Fr3CuAg2P2 (C2/m)

This crystal was built from Fr3Ag3Sb2 (R-3m; itself a constructed crystal) by replacing 33.3% of the Ag by Cu in an ordered pattern, then replacing Sb by P.

How was it computed?
HSE06: hybrid DFT (our DFT code), gave the structure
r2SCAN: meta-GGA DFT (our DFT code), relaxed for itself
r2SCAN+D4+SOC: meta-GGA DFT (our DFT code), at the HSE06 geometry
PET-MAD-S 1.6: machine-learned potential, relaxed for itself

Computing times, on virtual CPUs of a shared AMD EPYC server
Method | k-points | One run
HSE06 (our DFT code) | 5×5×4 | 75 s on 6 CPUs
HSE06 (VASP) | 3×3×2 | not given
r2SCAN (our DFT code) | 5×5×4 | 84 s on 1 CPU
r2SCAN+D4+SOC (our DFT code) | 5×5×4 | 1.8 min on 4 CPUs
DSH (our DFT code) | 3×3×2 | 95 s on 1 CPU
PET-MAD-S 1.6 | n/a | under 1 s on 1 CPU
One run is the wall time to compute the 8-atom cell from scratch, at fixed geometry with those k-points, plus any analysis of its bands, orbitals and charges, which differs between methods. One run of DSH (our DFT code) leaves out the run for its permittivity. Semilocal runs correct the energies, forces and stresses of HSE06 (VASP) for a coarse k-mesh, and a single run's time leaves them out.

The formation energy's elemental references include orthorhombic P.

What does the calculation predict?
Property | Method and value
Band gap (eV) | HSE06 gives 1.84, r2SCAN gives 1.44, r2SCAN+D4+SOC gives 1.45
Formation energy (eV/atom) | HSE06 gives −0.305, r2SCAN gives −0.350, PET-MAD-S 1.6 gives −0.331
Volume per atom (Å³) | HSE06 gives 32.93, r2SCAN gives 32.44, PET-MAD-S 1.6 gives 32.39
Bulk modulus (GPa) | PET-MAD-S 1.6 gives 25
Harmonic-mean electron mass (m_e) | r2SCAN gives 0.324
Harmonic-mean hole mass (m_e) | r2SCAN gives 0.89
Shear modulus (GPa) | PET-MAD-S 1.6 gives 8

In HSE06 the gap is indirect.

What is known of its stability?
At 0 K, PBEsol in our DFT code finds no imaginary vibration at the zone centre.

Where are the atoms?
data_Fr3CuAg2P2
_symmetry_space_group_name_H-M 'C2/m'
_symmetry_Int_Tables_number 12
_cell_length_a 11.181
_cell_length_b 6.625
_cell_length_c 8.014
_cell_angle_alpha 90
_cell_angle_beta 117.43
_cell_angle_gamma 90
loop_
_atom_site_label
_atom_site_fract_x
_atom_site_fract_y
_atom_site_fract_z
Cu1 0 0 0.5
Ag1 0.25 0.25 0.5
P1 0.2209 0 0.7038
Fr1 0 0 0
Fr2 0.4107 0 0.2185